Relaxed structures from a DFT study of hexafluorobutadiene adsorbed on bare Ti(0001)

They can include metastable forms and reference structures, such as a clean host or a free molecule. Learned potentials proposed many of the starting structures, and made any amorphous part.

A slab (C4F6Ti64, net moment 0.6 μB), relaxed in r2SCAN+rVV10 with the first 32 atoms held:
74
Lattice="11.7103 0 0 -5.8552 10.1414 0 0 0 28" pbc="T T F"
Ti 0 1.69 5
Ti 2.928 1.69 5
Ti 5.855 1.69 5
Ti 8.783 1.69 5
Ti -1.464 4.226 5
Ti 1.464 4.226 5
Ti 4.391 4.226 5
Ti 7.319 4.226 5
Ti -2.928 6.761 5
Ti 0 6.761 5
Ti 2.928 6.761 5
Ti 5.855 6.761 5
Ti -4.391 9.296 5
Ti -1.464 9.296 5
Ti 1.464 9.296 5
Ti 4.391 9.296 5
Ti 1.464 0.845 7.313
Ti 4.391 0.845 7.313
Ti 7.319 0.845 7.313
Ti 10.246 0.845 7.313
Ti 0 3.381 7.313
Ti 2.928 3.381 7.313
Ti 5.855 3.381 7.313
Ti 8.783 3.381 7.313
Ti -1.464 5.916 7.313
Ti 1.464 5.916 7.313
Ti 4.391 5.916 7.313
Ti 7.319 5.916 7.313
Ti -2.928 8.451 7.313
Ti 0 8.451 7.313
Ti 2.928 8.451 7.313
Ti 5.855 8.451 7.313
Ti 0.007 1.692 9.776
Ti 2.926 1.686 9.776
Ti 5.873 1.69 9.769
Ti 8.772 1.685 9.767
Ti -1.438 4.211 9.762
Ti 1.465 4.223 9.778
Ti 4.375 4.208 9.76
Ti 7.317 4.265 9.79
Ti -2.962 6.73 9.784
Ti 5.899 6.743 9.789
Ti -0.004 6.775 9.769
Ti 2.93 6.77 9.766
Ti -4.396 9.323 9.754
Ti -1.446 9.287 9.762
Ti 1.466 9.296 9.784
Ti 4.387 9.279 9.767
Ti 8.784 3.383 11.947
Ti -1.464 5.914 11.95
Ti 4.389 5.915 11.942
Ti -2.929 8.454 11.923
Ti 5.862 8.451 11.95
Ti 1.465 0.847 11.981
Ti 4.394 0.844 11.961
Ti 7.319 0.842 11.987
Ti 10.246 0.84 11.955
Ti 0.003 3.376 11.988
Ti 2.921 3.375 11.982
Ti 5.852 3.383 11.952
Ti 1.461 5.918 11.964
Ti 0.002 8.453 11.987
Ti 2.926 8.452 11.983
Ti 7.318 5.916 12.093
F 7.275 5.966 14.547
C 7.321 7.095 15.33
F -4.642 9.996 15.275
C 6.113 7.864 15.397
C 6.033 9.202 15.404
F 4.972 7.166 15.56
F 4.925 9.856 15.629
F -2.161 6.609 15.799
C -3.241 7.322 15.969
F -3.068 8.299 16.819

A slab (C4F6Ti64, net moment 0.6 μB), relaxed in r2SCAN+rVV10 with the first 32 atoms held:
74
Lattice="11.7103 0 0 -5.8552 10.1414 0 0 0 28" pbc="T T F"
Ti 0 1.69 5
Ti 2.928 1.69 5
Ti 5.855 1.69 5
Ti 8.783 1.69 5
Ti -1.464 4.226 5
Ti 1.464 4.226 5
Ti 4.391 4.226 5
Ti 7.319 4.226 5
Ti -2.928 6.761 5
Ti 0 6.761 5
Ti 2.928 6.761 5
Ti 5.855 6.761 5
Ti -4.391 9.296 5
Ti -1.464 9.296 5
Ti 1.464 9.296 5
Ti 4.391 9.296 5
Ti 1.464 0.845 7.313
Ti 4.391 0.845 7.313
Ti 7.319 0.845 7.313
Ti 10.246 0.845 7.313
Ti 0 3.381 7.313
Ti 2.928 3.381 7.313
Ti 5.855 3.381 7.313
Ti 8.783 3.381 7.313
Ti -1.464 5.916 7.313
Ti 1.464 5.916 7.313
Ti 4.391 5.916 7.313
Ti 7.319 5.916 7.313
Ti -2.928 8.451 7.313
Ti 0 8.451 7.313
Ti 2.928 8.451 7.313
Ti 5.855 8.451 7.313
Ti 0.006 1.701 9.765
Ti 2.968 1.67 9.79
Ti 5.821 1.663 9.79
Ti 8.781 1.705 9.769
Ti -1.467 4.225 9.784
Ti 1.46 4.214 9.768
Ti 7.332 4.211 9.767
Ti 4.396 4.25 9.761
Ti -0.007 6.747 9.761
Ti -2.904 6.765 9.767
Ti 2.93 6.761 9.779
Ti 5.85 6.763 9.774
Ti -4.408 9.276 9.76
Ti -1.471 9.34 9.783
Ti 1.496 9.287 9.754
Ti 4.397 9.294 9.777
Ti 1.46 0.84 11.943
Ti 7.32 0.841 11.948
Ti 5.852 3.379 11.948
Ti 0.006 8.452 11.921
Ti 10.245 0.849 11.961
Ti -0.002 3.383 11.982
Ti 2.931 3.382 11.95
Ti 8.784 3.384 11.99
Ti -1.462 5.917 11.981
Ti 1.462 5.915 11.965
Ti 4.393 5.922 11.986
Ti 7.323 5.92 11.952
Ti 2.933 8.448 11.985
Ti 5.851 8.448 11.984
Ti -2.927 8.458 11.953
Ti 4.391 0.842 12.093
F 4.363 0.796 14.544
F -1.707 6.904 15.265
C -1.446 9.805 15.322
C -2.739 7.701 15.396
C -2.655 9.039 15.39
F -3.849 7.051 15.626
F -3.794 9.739 15.558
F 6.64 0.144 15.788
C -0.296 9.574 15.957
F -0.122 8.592 16.803

A slab (C4F6Ti64, net moment 0.6 μB), relaxed in r2SCAN+rVV10 with the first 32 atoms held:
74
Lattice="11.7103 0 0 -5.8552 10.1414 0 0 0 28" pbc="T T F"
Ti 0 1.69 5
Ti 2.928 1.69 5
Ti 5.855 1.69 5
Ti 8.783 1.69 5
Ti -1.464 4.226 5
Ti 1.464 4.226 5
Ti 4.391 4.226 5
Ti 7.319 4.226 5
Ti -2.928 6.761 5
Ti 0 6.761 5
Ti 2.928 6.761 5
Ti 5.855 6.761 5
Ti -4.391 9.296 5
Ti -1.464 9.296 5
Ti 1.464 9.296 5
Ti 4.391 9.296 5
Ti 1.464 0.845 7.313
Ti 4.391 0.845 7.313
Ti 7.319 0.845 7.313
Ti 10.246 0.845 7.313
Ti 0 3.381 7.313
Ti 2.928 3.381 7.313
Ti 5.855 3.381 7.313
Ti 8.783 3.381 7.313
Ti -1.464 5.916 7.313
Ti 1.464 5.916 7.313
Ti 4.391 5.916 7.313
Ti 7.319 5.916 7.313
Ti -2.928 8.451 7.313
Ti 0 8.451 7.313
Ti 2.928 8.451 7.313
Ti 5.855 8.451 7.313
Ti 2.919 1.645 9.773
Ti 0.055 1.72 9.806
Ti 5.857 1.703 9.771
Ti 8.766 1.688 9.751
Ti -1.434 4.183 9.781
Ti 1.423 4.235 9.776
Ti 4.402 4.227 9.759
Ti 7.324 4.24 9.776
Ti -2.951 6.745 9.755
Ti 2.937 6.749 9.77
Ti 0.009 6.789 9.76
Ti 5.872 6.76 9.777
Ti -4.412 9.34 9.782
Ti -1.431 9.282 9.76
Ti 1.464 9.296 9.78
Ti 4.387 9.276 9.75
Ti 10.252 0.848 11.91
Ti 2.923 3.375 11.908
Ti -1.464 5.916 11.922
Ti -2.927 8.453 11.921
Ti 4.402 0.838 11.956
Ti 7.317 0.845 11.973
Ti 5.856 3.386 11.975
Ti 8.774 3.378 11.956
Ti 1.464 5.927 11.958
Ti 4.395 5.915 11.973
Ti 7.315 5.916 11.997
Ti 2.927 8.448 11.971
Ti 5.849 8.449 11.958
Ti 0.008 8.454 11.996
Ti 1.472 0.848 12.074
Ti -0.004 3.387 12.075
F 1.563 0.668 14.534
F -0.096 3.555 14.538
C 0.675 1.398 15.302
C 0.793 2.823 15.302
F 1.809 4.828 15.919
F 5.518 9.533 15.92
C -0.226 0.687 15.98
C 1.697 3.533 15.978
F 10.594 1.228 16.767
F 2.589 2.99 16.762

A slab (C4F6Ti64, net moment 0.6 μB), relaxed in r2SCAN+rVV10 with the first 32 atoms held:
74
Lattice="11.7103 0 0 -5.8552 10.1414 0 0 0 28" pbc="T T F"
Ti 0 1.69 5
Ti 2.928 1.69 5
Ti 5.855 1.69 5
Ti 8.783 1.69 5
Ti -1.464 4.226 5
Ti 1.464 4.226 5
Ti 4.391 4.226 5
Ti 7.319 4.226 5
Ti -2.928 6.761 5
Ti 0 6.761 5
Ti 2.928 6.761 5
Ti 5.855 6.761 5
Ti -4.391 9.296 5
Ti -1.464 9.296 5
Ti 1.464 9.296 5
Ti 4.391 9.296 5
Ti 1.464 0.845 7.313
Ti 4.391 0.845 7.313
Ti 7.319 0.845 7.313
Ti 10.246 0.845 7.313
Ti 0 3.381 7.313
Ti 2.928 3.381 7.313
Ti 5.855 3.381 7.313
Ti 8.783 3.381 7.313
Ti -1.464 5.916 7.313
Ti 1.464 5.916 7.313
Ti 4.391 5.916 7.313
Ti 7.319 5.916 7.313
Ti -2.928 8.451 7.313
Ti 0 8.451 7.313
Ti 2.928 8.451 7.313
Ti 5.855 8.451 7.313
Ti 0.033 1.722 9.775
Ti 2.956 1.67 9.76
Ti 5.835 1.666 9.761
Ti 8.752 1.719 9.774
Ti -1.462 4.163 9.806
Ti 1.417 4.221 9.782
Ti 7.371 4.22 9.782
Ti 4.395 4.253 9.755
Ti 2.939 6.746 9.776
Ti -2.932 6.777 9.75
Ti 0.017 6.773 9.751
Ti 5.848 6.75 9.776
Ti -4.401 9.288 9.771
Ti -1.464 9.296 9.78
Ti 1.48 9.293 9.77
Ti 4.398 9.286 9.759
Ti 10.246 0.851 11.909
Ti 2.928 3.38 11.922
Ti 5.856 3.378 11.922
Ti -1.463 5.91 11.911
Ti 1.474 0.839 11.955
Ti 4.39 0.836 11.996
Ti 7.308 0.838 11.96
Ti 1.467 5.922 11.96
Ti 4.394 5.918 11.996
Ti 7.321 5.923 11.955
Ti 2.932 8.448 11.972
Ti 5.852 8.448 11.976
Ti -2.929 8.452 11.975
Ti 0.001 8.453 11.97
Ti 0.007 3.379 12.075
Ti 8.779 3.372 12.073
F 0.197 3.374 14.541
F 8.58 3.391 14.54
C -0.88 2.978 15.311
C -2.054 3.795 15.307
F 0.344 1.096 15.939
F 8.429 5.68 15.921
C -0.719 1.845 15.995
C -2.216 4.933 15.982
F 10.076 1.352 16.785
F -1.301 5.433 16.768

A slab (C4F6Ti64, net moment 11.5 μB), relaxed in r2SCAN+rVV10 with the first 32 atoms held:
74
Lattice="11.7103 0 0 -5.8552 10.1414 0 0 0 28" pbc="T T F"
Ti 0 1.69 5
Ti 2.928 1.69 5
Ti 5.855 1.69 5
Ti 8.783 1.69 5
Ti -1.464 4.226 5
Ti 1.464 4.226 5
Ti 4.391 4.226 5
Ti 7.319 4.226 5
Ti -2.928 6.761 5
Ti 0 6.761 5
Ti 2.928 6.761 5
Ti 5.855 6.761 5
Ti -4.391 9.296 5
Ti -1.464 9.296 5
Ti 1.464 9.296 5
Ti 4.391 9.296 5
Ti 1.464 0.845 7.313
Ti 4.391 0.845 7.313
Ti 7.319 0.845 7.313
Ti 10.246 0.845 7.313
Ti 0 3.381 7.313
Ti 2.928 3.381 7.313
Ti 5.855 3.381 7.313
Ti 8.783 3.381 7.313
Ti -1.464 5.916 7.313
Ti 1.464 5.916 7.313
Ti 4.391 5.916 7.313
Ti 7.319 5.916 7.313
Ti -2.928 8.451 7.313
Ti 0 8.451 7.313
Ti 2.928 8.451 7.313
Ti 5.855 8.451 7.313
Ti -0.128 1.701 9.646
Ti 3.123 1.786 9.6
Ti -4.399 9.206 9.6
Ti 5.874 1.696 9.686
Ti 7.332 4.213 9.729
Ti -1.554 4.31 9.717
Ti 5.808 6.781 9.703
Ti 1.369 9.236 9.671
Ti 8.878 1.704 9.78
Ti 1.519 4.123 9.789
Ti 4.421 4.215 9.78
Ti 0.083 6.682 9.848
Ti 2.907 6.692 9.847
Ti -2.888 6.899 9.812
Ti -1.572 9.348 9.804
Ti 4.365 9.384 9.793
Ti 1.643 1.029 11.533
Ti 7.353 0.765 11.741
Ti -0.145 3.317 11.862
Ti 5.927 3.35 11.932
Ti 4.476 5.872 11.941
Ti 7.305 5.94 11.864
Ti -1.523 5.965 11.942
Ti 2.812 8.516 11.888
Ti 5.862 8.456 11.929
Ti 4.429 0.87 12.025
Ti 8.756 3.326 11.959
Ti -0.146 8.414 12.003
Ti 2.952 3.394 12.187
Ti 1.398 5.601 12.241
Ti -3.097 8.682 12.211
Ti 10.493 0.636 12.622
C -4.976 9.93 13.056
C 1.322 2.324 13.239
F 4.552 2.562 13.239
F 10.121 2.585 13.241
F 3.294 5.234 13.343
F 4.189 8.855 13.328
F -1.483 9.418 13.348
C 0.688 1.094 13.455
C 1.177 3.703 13.476
F 1.091 4.17 14.782

A slab (C4F6Ti64, net moment 11.6 μB), relaxed in rev-vdW-DF2 with the first 32 atoms held:
74
Lattice="11.6682 0 0 -5.8341 10.1049 0 0 0 27.8992" pbc="T T F"
Ti 0 1.684 4.982
Ti 2.917 1.684 4.982
Ti 5.834 1.684 4.982
Ti 8.751 1.684 4.982
Ti -1.459 4.211 4.982
Ti 1.459 4.211 4.982
Ti 4.375 4.211 4.982
Ti 7.293 4.211 4.982
Ti -2.917 6.737 4.982
Ti 0 6.737 4.982
Ti 2.917 6.737 4.982
Ti 5.834 6.737 4.982
Ti -4.375 9.262 4.982
Ti -1.459 9.262 4.982
Ti 1.459 9.262 4.982
Ti 4.375 9.262 4.982
Ti 1.459 0.842 7.287
Ti 4.375 0.842 7.287
Ti 7.293 0.842 7.287
Ti 10.209 0.842 7.287
Ti 0 3.369 7.287
Ti 2.918 3.369 7.287
Ti 5.834 3.369 7.287
Ti 8.751 3.369 7.287
Ti -1.459 5.895 7.287
Ti 1.459 5.895 7.287
Ti 4.375 5.895 7.287
Ti 7.293 5.895 7.287
Ti -2.917 8.421 7.287
Ti 0 8.421 7.287
Ti 2.918 8.421 7.287
Ti 5.834 8.421 7.287
Ti 4.368 4.288 9.645
Ti -4.454 9.229 9.64
Ti 1.525 9.232 9.639
Ti 2.991 1.641 9.697
Ti 5.744 1.638 9.694
Ti 0.006 1.727 9.684
Ti 8.728 1.729 9.678
Ti -1.475 4.22 9.695
Ti 1.429 4.183 9.684
Ti 7.303 4.176 9.679
Ti -2.877 6.739 9.672
Ti -0.047 6.727 9.673
Ti 2.914 6.749 9.692
Ti 5.813 6.753 9.692
Ti 4.369 9.254 9.694
Ti -1.47 9.367 9.682
Ti 1.521 0.811 11.777
Ti 7.237 0.811 11.774
Ti 10.206 0.846 11.812
Ti 2.972 3.325 11.779
Ti 5.78 3.323 11.779
Ti 1.454 5.893 11.814
Ti 7.306 5.895 11.797
Ti -2.905 8.49 11.766
Ti -0.007 8.486 11.754
Ti -0.013 3.38 11.875
Ti 8.763 3.373 11.879
Ti -1.454 5.886 11.88
Ti 4.377 5.898 11.867
Ti 2.926 8.416 11.878
Ti 5.834 8.418 11.877
Ti 4.383 0.821 12.273
F 4.374 0.849 14.505
F -1.71 6.975 15.346
C -1.413 9.867 15.4
C -2.729 7.786 15.554
C -2.63 9.128 15.553
F 6.682 0.271 15.758
F -3.843 7.142 15.821
F -3.757 9.85 15.778
C -0.243 9.696 16.03
F -0.055 8.791 16.968

A slab (C4F6Ti64, net moment 3.9 μB), relaxed in vdW-DF2 with the first 32 atoms held:
74
Lattice="11.8977 0 0 -5.9488 10.3037 0 0 0 28.448" pbc="T T F"
Ti 0 1.717 5.08
Ti 2.975 1.717 5.08
Ti 5.949 1.717 5.08
Ti 8.924 1.717 5.08
Ti -1.487 4.294 5.08
Ti 1.487 4.294 5.08
Ti 4.461 4.294 5.08
Ti 7.436 4.294 5.08
Ti -2.975 6.869 5.08
Ti 0 6.869 5.08
Ti 2.975 6.869 5.08
Ti 5.949 6.869 5.08
Ti -4.461 9.445 5.08
Ti -1.487 9.445 5.08
Ti 1.487 9.445 5.08
Ti 4.461 9.445 5.08
Ti 1.487 0.859 7.43
Ti 4.461 0.859 7.43
Ti 7.436 0.859 7.43
Ti 10.41 0.859 7.43
Ti 0 3.435 7.43
Ti 2.975 3.435 7.43
Ti 5.949 3.435 7.43
Ti 8.924 3.435 7.43
Ti -1.487 6.011 7.43
Ti 1.487 6.011 7.43
Ti 4.461 6.011 7.43
Ti 7.436 6.011 7.43
Ti -2.975 8.586 7.43
Ti 0 8.586 7.43
Ti 2.975 8.586 7.43
Ti 5.949 8.586 7.43
Ti 4.456 4.36 9.834
Ti -4.537 9.416 9.825
Ti 1.547 9.416 9.828
Ti 3.044 1.672 9.889
Ti 5.863 1.673 9.888
Ti 0.004 1.756 9.873
Ti 8.902 1.754 9.868
Ti -1.499 4.3 9.877
Ti 1.461 4.268 9.873
Ti 7.442 4.262 9.871
Ti -2.941 6.86 9.86
Ti -0.045 6.86 9.864
Ti 2.97 6.879 9.879
Ti 5.934 6.883 9.88
Ti 4.455 9.435 9.882
Ti -1.494 9.543 9.87
Ti 1.541 0.824 12.012
Ti 7.384 0.825 12.013
Ti 10.408 0.861 12.049
Ti 3.027 3.394 12.016
Ti 5.895 3.391 12.02
Ti 1.481 6.008 12.05
Ti 7.448 6.009 12.04
Ti -2.967 8.647 11.987
Ti -0.006 8.647 11.992
Ti -0.015 3.446 12.101
Ti 8.938 3.44 12.1
Ti -1.484 5.997 12.107
Ti 4.462 6.011 12.089
Ti 2.98 8.582 12.102
Ti 5.949 8.584 12.102
Ti 4.464 0.832 12.495
F 4.428 0.878 14.79
F -1.819 7.213 15.743
C -1.474 10.124 15.764
C -2.699 9.397 15.945
C -2.831 8.06 15.955
F 6.753 0.354 16.078
F -3.973 7.431 16.22
F -3.831 10.156 16.165
C -0.301 9.986 16.39
F -0.101 9.116 17.383

A slab (C4F6Ti64, net moment 9.3 μB), relaxed in rev-vdW-DF2 with the first 32 atoms held:
74
Lattice="11.6682 0 0 -5.8341 10.1049 0 0 0 27.8992" pbc="T T F"
Ti 0 1.684 4.982
Ti 2.917 1.684 4.982
Ti 5.834 1.684 4.982
Ti 8.751 1.684 4.982
Ti -1.459 4.211 4.982
Ti 1.459 4.211 4.982
Ti 4.375 4.211 4.982
Ti 7.293 4.211 4.982
Ti -2.917 6.737 4.982
Ti 0 6.737 4.982
Ti 2.917 6.737 4.982
Ti 5.834 6.737 4.982
Ti -4.375 9.262 4.982
Ti -1.459 9.262 4.982
Ti 1.459 9.262 4.982
Ti 4.375 9.262 4.982
Ti 1.459 0.842 7.287
Ti 4.375 0.842 7.287
Ti 7.293 0.842 7.287
Ti 10.209 0.842 7.287
Ti 0 3.369 7.287
Ti 2.918 3.369 7.287
Ti 5.834 3.369 7.287
Ti 8.751 3.369 7.287
Ti -1.459 5.895 7.287
Ti 1.459 5.895 7.287
Ti 4.375 5.895 7.287
Ti 7.293 5.895 7.287
Ti -2.917 8.421 7.287
Ti 0 8.421 7.287
Ti 2.918 8.421 7.287
Ti 5.834 8.421 7.287
Ti 3.108 1.796 9.524
Ti -4.396 9.169 9.534
Ti -0.121 1.702 9.576
Ti 5.841 1.7 9.634
Ti 7.268 4.183 9.645
Ti -1.597 4.308 9.623
Ti 5.806 6.744 9.608
Ti 1.335 9.197 9.6
Ti 8.847 1.732 9.694
Ti 1.526 4.131 9.734
Ti 4.398 4.19 9.689
Ti -2.864 6.896 9.729
Ti -1.592 9.327 9.747
Ti 4.32 9.375 9.738
Ti 0.091 6.628 9.786
Ti 2.919 6.691 9.826
Ti 1.647 1.014 11.454
Ti 7.321 0.751 11.64
Ti -0.166 3.333 11.76
Ti -1.522 5.913 11.846
Ti 7.325 5.89 11.767
Ti 5.805 8.397 11.819
Ti 2.76 8.543 11.814
Ti 8.688 3.318 11.874
Ti 5.914 3.352 11.884
Ti 4.523 5.815 11.857
Ti -0.16 8.363 11.937
Ti 4.398 0.836 11.974
Ti 2.936 3.389 12.128
Ti -3.11 8.638 12.124
Ti 1.4 5.591 12.185
Ti 10.418 0.603 12.552
C -4.98 9.864 12.966
C 1.288 2.308 13.153
F 4.548 2.528 13.199
F 10.056 2.571 13.159
F 3.278 5.279 13.274
F 4.16 8.764 13.256
F -1.503 9.318 13.298
C 0.676 1.066 13.376
C 1.153 3.69 13.399
F 1.035 4.157 14.714

A slab (C4F6Ti64, net moment 2.5 μB), relaxed in vdW-DF2 with the first 32 atoms held:
74
Lattice="11.8977 0 0 -5.9488 10.3037 0 0 0 28.448" pbc="T T F"
Ti 0 1.717 5.08
Ti 2.975 1.717 5.08
Ti 5.949 1.717 5.08
Ti 8.924 1.717 5.08
Ti -1.487 4.294 5.08
Ti 1.487 4.294 5.08
Ti 4.461 4.294 5.08
Ti 7.436 4.294 5.08
Ti -2.975 6.869 5.08
Ti 0 6.869 5.08
Ti 2.975 6.869 5.08
Ti 5.949 6.869 5.08
Ti -4.461 9.445 5.08
Ti -1.487 9.445 5.08
Ti 1.487 9.445 5.08
Ti 4.461 9.445 5.08
Ti 1.487 0.859 7.43
Ti 4.461 0.859 7.43
Ti 7.436 0.859 7.43
Ti 10.41 0.859 7.43
Ti 0 3.435 7.43
Ti 2.975 3.435 7.43
Ti 5.949 3.435 7.43
Ti 8.924 3.435 7.43
Ti -1.487 6.011 7.43
Ti 1.487 6.011 7.43
Ti 4.461 6.011 7.43
Ti 7.436 6.011 7.43
Ti -2.975 8.586 7.43
Ti 0 8.586 7.43
Ti 2.975 8.586 7.43
Ti 5.949 8.586 7.43
Ti 3.166 1.822 9.718
Ti -4.479 9.346 9.733
Ti -0.109 1.73 9.776
Ti 5.962 1.74 9.834
Ti 7.406 4.278 9.829
Ti -1.625 4.375 9.799
Ti 5.913 6.893 9.811
Ti 1.366 9.378 9.787
Ti 9.022 1.764 9.877
Ti 1.557 4.215 9.926
Ti 4.489 4.275 9.877
Ti -2.937 7.008 9.904
Ti -1.607 9.49 9.928
Ti 4.418 9.552 9.945
Ti 0.096 6.753 9.971
Ti 2.959 6.81 10.018
Ti 1.685 0.997 11.703
Ti 7.484 0.764 11.874
Ti -0.179 3.429 11.987
Ti 7.453 6.01 12.003
Ti 2.811 8.702 12.049
Ti 6.027 3.436 12.119
Ti 8.845 3.402 12.092
Ti 4.6 5.934 12.095
Ti -1.547 6.021 12.058
Ti 5.958 8.567 12.098
Ti 4.499 0.84 12.198
Ti -0.124 8.506 12.167
Ti 2.986 3.438 12.334
Ti -3.132 8.764 12.324
Ti 1.402 5.692 12.443
Ti 10.592 0.617 12.794
C -5.108 10.073 13.291
C 1.262 2.317 13.438
F 4.629 2.568 13.44
F 10.229 2.617 13.399
F 3.312 5.416 13.525
F 4.23 8.916 13.517
F -1.503 9.481 13.541
C 0.726 1.059 13.692
C 1.191 3.689 13.678
F 1.042 4.168 15.025
